Relaxed crystal structures

MgSn2O3 (Pnma), relaxed in HSE06:
{"group": "Pnma", "cell": {"a": 6.368, "b": 3.583, "c": 16.652}, "sites": [["Mg", "4c", 0.2127, 0.25, 0.1674], ["Sn", "4c", 0.2692, 0.25, 0.5047], ["Sn", "4c", 0.3645, 0.25, 0.8322], ["O", "4c", 0.0401, 0.25, 0.2667], ["O", "4c", 0.085, 0.25, 0.0518], ["O", "4c", 0.1796, 0.25, 0.6351]]}
